Relaxed structures from a DFT study of Ti(C2H5)Br3 adsorbed on Al-terminated Al3Ti(110)

They can include metastable forms and reference structures, such as a clean host or a free molecule. Learned potentials proposed many of the starting structures, and made any amorphous part.

A slab (Al66Br3C2H5Ti19), relaxed in rev-vdW-DF2 with the first 48 atoms held:
95
Lattice="10.842 0 0 -2.7105 12.9145 0 0 0 25" pbc="T T F"
Al 1.355 2.152 6
Al 4.066 2.152 6
Al 6.776 2.152 6
Al 9.487 2.152 6
Al -1.355 6.457 6
Al 1.355 6.457 6
Al 4.066 6.457 6
Al 6.776 6.457 6
Al -1.355 10.762 6
Al 1.355 10.762 6
Al 4.066 10.762 6
Al 6.776 10.762 6
Al 0 0 7.355
Ti 2.711 0 7.355
Al 5.421 0 7.355
Ti 8.132 0 7.355
Ti 0 4.305 7.355
Al 2.71 4.305 7.355
Ti 5.421 4.305 7.355
Al 8.132 4.305 7.355
Al 0 8.61 7.355
Ti 2.711 8.61 7.355
Al 5.421 8.61 7.355
Ti 8.131 8.61 7.355
Al 1.355 2.152 8.71
Al 4.066 2.152 8.71
Al 6.776 2.152 8.71
Al 9.487 2.152 8.71
Al -1.355 6.457 8.71
Al 1.355 6.457 8.71
Al 4.066 6.457 8.71
Al 6.776 6.457 8.71
Al -1.355 10.762 8.71
Al 1.355 10.762 8.71
Al 4.066 10.762 8.71
Al 6.776 10.762 8.71
Ti 0 0 10.066
Al 2.711 0 10.066
Ti 5.421 0 10.066
Al 8.132 0 10.066
Al 0 4.305 10.066
Ti 2.71 4.305 10.066
Al 5.421 4.305 10.066
Ti 8.132 4.305 10.066
Ti 0 8.61 10.066
Al 2.711 8.61 10.066
Ti 5.421 8.61 10.066
Al 8.131 8.61 10.066
Al 1.351 2.145 11.392
Al 4.067 2.149 11.411
Al 6.78 2.155 11.378
Al 9.485 2.151 11.366
Al -1.356 6.464 11.409
Al 1.353 6.46 11.413
Al 4.063 6.451 11.41
Al 6.776 6.458 11.411
Al -1.353 10.768 11.439
Al 1.362 10.768 11.384
Al 4.071 10.763 11.366
Al 6.775 10.759 11.371
Ti 2.718 0 12.847
Ti 8.133 -0.001 12.764
Ti -0.006 4.29 12.776
Ti 5.426 4.286 12.78
Ti 2.716 8.623 12.768
Ti 8.125 8.635 12.784
Al 5.437 0.007 12.926
Al 5.421 8.572 12.947
Al 8.123 12.913 12.907
Al 2.712 4.277 13.008
Al 8.131 4.34 12.955
Al -0.008 8.653 13.009
Al 6.802 2.162 14.015
Al 9.452 2.163 14.002
Al 6.75 10.749 13.994
Al 4.104 10.751 13.997
Al 1.32 2.155 14.099
Al 4.092 2.154 14.15
Al -1.35 6.463 14.064
Al 1.355 6.46 14.068
Al 4.06 6.453 14.069
Al 6.776 6.457 14.071
Al 1.403 10.739 14.086
Al -1.383 10.809 14.23
Ti -0.05 12.808 15.605
H 8.708 8.965 16.345
C -1.533 11.072 16.36
Br 0.794 1.46 16.508
H 8.27 11.43 16.463
Br 4.254 1.76 16.611
Br 1.744 11.19 16.562
H -0.414 9.207 16.719
C -1.422 9.623 16.868
H -0.974 11.694 17.107
H -1.65 9.572 17.945

A slab (Al66Br3C2H5Ti19), relaxed in rev-vdW-DF2 with the first 48 atoms held:
95
Lattice="10.842 0 0 -2.7105 12.9145 0 0 0 25" pbc="T T F"
Al 1.355 2.152 6
Al 4.066 2.152 6
Al 6.776 2.152 6
Al 9.487 2.152 6
Al -1.355 6.457 6
Al 1.355 6.457 6
Al 4.066 6.457 6
Al 6.776 6.457 6
Al -1.355 10.762 6
Al 1.355 10.762 6
Al 4.066 10.762 6
Al 6.776 10.762 6
Al 0 0 7.355
Ti 2.711 0 7.355
Al 5.421 0 7.355
Ti 8.132 0 7.355
Ti 0 4.305 7.355
Al 2.71 4.305 7.355
Ti 5.421 4.305 7.355
Al 8.132 4.305 7.355
Al 0 8.61 7.355
Ti 2.711 8.61 7.355
Al 5.421 8.61 7.355
Ti 8.131 8.61 7.355
Al 1.355 2.152 8.71
Al 4.066 2.152 8.71
Al 6.776 2.152 8.71
Al 9.487 2.152 8.71
Al -1.355 6.457 8.71
Al 1.355 6.457 8.71
Al 4.066 6.457 8.71
Al 6.776 6.457 8.71
Al -1.355 10.762 8.71
Al 1.355 10.762 8.71
Al 4.066 10.762 8.71
Al 6.776 10.762 8.71
Ti 0 0 10.066
Al 2.711 0 10.066
Ti 5.421 0 10.066
Al 8.132 0 10.066
Al 0 4.305 10.066
Ti 2.71 4.305 10.066
Al 5.421 4.305 10.066
Ti 8.132 4.305 10.066
Ti 0 8.61 10.066
Al 2.711 8.61 10.066
Ti 5.421 8.61 10.066
Al 8.131 8.61 10.066
Al 6.773 2.145 11.411
Al 1.354 2.16 11.412
Al 4.063 2.155 11.412
Al 9.487 2.153 11.411
Al 1.358 6.46 11.443
Al 4.073 6.463 11.38
Al 6.781 6.458 11.364
Al 9.486 6.454 11.359
Al -1.357 10.762 11.368
Al 1.351 10.754 11.394
Al 4.066 10.758 11.409
Al 6.781 10.765 11.377
Ti -0.006 4.328 12.781
Ti 5.427 4.318 12.766
Ti 8.133 8.609 12.76
Ti -0.004 12.899 12.778
Ti 5.427 12.894 12.78
Al -0.008 8.602 12.924
Ti 2.716 8.604 12.851
Al 5.436 8.616 12.921
Al 0.001 0.034 12.956
Al 2.704 4.344 13
Al 8.132 4.263 12.953
Al 2.713 12.883 13.009
Al 6.816 6.446 13.992
Al 9.458 6.444 13.974
Al -1.387 10.772 14.003
Al 6.805 10.769 14.014
Al 6.772 2.144 14.07
Al 1.36 2.163 14.069
Al 4.068 2.153 14.067
Al 9.488 2.151 14.072
Al 4.112 6.434 14.078
Al 1.32 10.761 14.102
Al 4.092 10.763 14.146
Al 1.32 6.479 14.248
Ti 2.662 8.502 15.603
C 1.244 6.673 16.383
H -0.744 5.78 16.547
Br 4.483 6.864 16.542
H -0.768 7.568 16.546
Br 0.809 10.031 16.53
H 1.695 5.679 16.564
Br 4.268 10.351 16.606
C -0.208 6.682 16.885
H 1.826 7.306 17.099
H -0.248 6.677 17.988

A slab (Al66Br3C2H5Ti19, net moment 0.1 μB), relaxed in rev-vdW-DF2 with the first 48 atoms held:
95
Lattice="10.842 0 0 -2.7105 12.9145 0 0 0 25" pbc="T T F"
Al 1.355 2.152 6
Al 4.066 2.152 6
Al 6.776 2.152 6
Al 9.487 2.152 6
Al -1.355 6.457 6
Al 1.355 6.457 6
Al 4.066 6.457 6
Al 6.776 6.457 6
Al -1.355 10.762 6
Al 1.355 10.762 6
Al 4.066 10.762 6
Al 6.776 10.762 6
Al 0 0 7.355
Ti 2.711 0 7.355
Al 5.421 0 7.355
Ti 8.132 0 7.355
Ti 0 4.305 7.355
Al 2.71 4.305 7.355
Ti 5.421 4.305 7.355
Al 8.132 4.305 7.355
Al 0 8.61 7.355
Ti 2.711 8.61 7.355
Al 5.421 8.61 7.355
Ti 8.131 8.61 7.355
Al 1.355 2.152 8.71
Al 4.066 2.152 8.71
Al 6.776 2.152 8.71
Al 9.487 2.152 8.71
Al -1.355 6.457 8.71
Al 1.355 6.457 8.71
Al 4.066 6.457 8.71
Al 6.776 6.457 8.71
Al -1.355 10.762 8.71
Al 1.355 10.762 8.71
Al 4.066 10.762 8.71
Al 6.776 10.762 8.71
Ti 0 0 10.066
Al 2.711 0 10.066
Ti 5.421 0 10.066
Al 8.132 0 10.066
Al 0 4.305 10.066
Ti 2.71 4.305 10.066
Al 5.421 4.305 10.066
Ti 8.132 4.305 10.066
Ti 0 8.61 10.066
Al 2.711 8.61 10.066
Ti 5.421 8.61 10.066
Al 8.131 8.61 10.066
Al 6.777 2.148 11.375
Al 1.357 2.16 11.386
Al 4.07 2.154 11.362
Al 9.491 2.158 11.434
Al 9.485 6.447 11.388
Al 1.353 6.453 11.424
Al 4.067 6.46 11.382
Al 6.773 6.455 11.362
Al -1.356 10.763 11.412
Al 1.355 10.755 11.41
Al 4.067 10.763 11.412
Al 6.777 10.769 11.412
Ti 2.719 0.011 12.766
Ti 8.133 0.031 12.796
Ti -0.003 4.302 12.84
Ti 5.421 4.304 12.762
Ti 2.716 8.588 12.785
Ti 8.126 8.596 12.771
Al 2.723 4.309 12.924
Al 8.113 4.311 12.899
Al 2.714 12.877 12.948
Al -0.001 0.042 13.008
Al 0.004 8.575 13.013
Al 5.42 8.646 12.958
Al 4.107 2.143 13.99
Al 6.756 2.139 13.999
Al 4.088 6.464 14.019
Al 6.738 6.466 13.998
Al 1.397 2.14 14.077
Al 9.461 6.457 14.084
Al -1.353 10.764 14.066
Al 1.352 10.755 14.068
Al 4.068 10.763 14.073
Al 6.784 10.77 14.069
Al 9.472 2.216 14.196
Al 1.38 6.43 14.18
Ti -0.103 4.191 15.68
H 8.2 2.929 16.318
H 9.288 1.526 16.417
C 9.254 2.632 16.434
Br 1.753 2.478 16.515
Br 8.869 5.912 16.473
Br 1.53 6.028 16.666
C 9.764 3.103 17.808
H -0.346 3.955 17.799
H 10.289 2.303 18.342
H 8.934 3.488 18.417

A slab (Al66Br3C2H5Ti19, net moment 0.2 μB), relaxed in rev-vdW-DF2 with the first 48 atoms held:
95
Lattice="10.842 0 0 -2.7105 12.9145 0 0 0 25" pbc="T T F"
Al 1.355 2.152 6
Al 4.066 2.152 6
Al 6.776 2.152 6
Al 9.487 2.152 6
Al -1.355 6.457 6
Al 1.355 6.457 6
Al 4.066 6.457 6
Al 6.776 6.457 6
Al -1.355 10.762 6
Al 1.355 10.762 6
Al 4.066 10.762 6
Al 6.776 10.762 6
Al 0 0 7.355
Ti 2.711 0 7.355
Al 5.421 0 7.355
Ti 8.132 0 7.355
Ti 0 4.305 7.355
Al 2.71 4.305 7.355
Ti 5.421 4.305 7.355
Al 8.132 4.305 7.355
Al 0 8.61 7.355
Ti 2.711 8.61 7.355
Al 5.421 8.61 7.355
Ti 8.131 8.61 7.355
Al 1.355 2.152 8.71
Al 4.066 2.152 8.71
Al 6.776 2.152 8.71
Al 9.487 2.152 8.71
Al -1.355 6.457 8.71
Al 1.355 6.457 8.71
Al 4.066 6.457 8.71
Al 6.776 6.457 8.71
Al -1.355 10.762 8.71
Al 1.355 10.762 8.71
Al 4.066 10.762 8.71
Al 6.776 10.762 8.71
Ti 0 0 10.066
Al 2.711 0 10.066
Ti 5.421 0 10.066
Al 8.132 0 10.066
Al 0 4.305 10.066
Ti 2.71 4.305 10.066
Al 5.421 4.305 10.066
Ti 8.132 4.305 10.066
Ti 0 8.61 10.066
Al 2.711 8.61 10.066
Ti 5.421 8.61 10.066
Al 8.131 8.61 10.066
Al 1.356 2.153 11.411
Al 4.065 2.151 11.412
Al 6.778 2.154 11.416
Al 9.489 2.154 11.411
Al 1.361 6.445 11.397
Al 9.476 6.448 11.445
Al 4.07 6.454 11.364
Al 6.771 6.461 11.373
Al -1.364 10.771 11.403
Al 1.361 10.774 11.42
Al 4.072 10.761 11.373
Al 6.77 10.767 11.362
Ti 2.716 8.607 12.747
Ti 8.119 8.616 12.741
Ti 2.707 0.002 12.765
Ti 8.128 0.001 12.771
Ti 0 4.306 12.762
Ti 5.423 4.305 12.774
Al -0.003 8.607 12.882
Al 5.417 8.611 12.936
Al -0.003 0.015 12.981
Al 5.414 0.005 12.989
Al 2.71 4.291 12.972
Al 8.143 4.326 13.007
Al 4.081 6.459 13.989
Al 6.757 6.462 13.989
Al 4.07 10.758 14.001
Al 6.752 10.768 13.985
Al 4.065 2.136 14.073
Al 1.352 2.155 14.069
Al 6.778 2.159 14.071
Al 9.482 2.172 14.067
Al 1.355 6.426 14.098
Al -1.348 10.783 14.112
Al -1.359 6.518 14.233
Al 1.342 10.765 14.166
Ti -0.042 8.488 15.601
H 8.599 4.796 16.289
C 9.305 6.875 16.412
H 8.286 7.286 16.479
Br -1.858 10.158 16.537
Br 1.723 6.819 16.601
Br 1.607 10.341 16.627
H -0.531 4.944 16.743
C 9.319 5.403 16.863
H -0.966 7.435 17.198
H 9.033 5.324 17.925
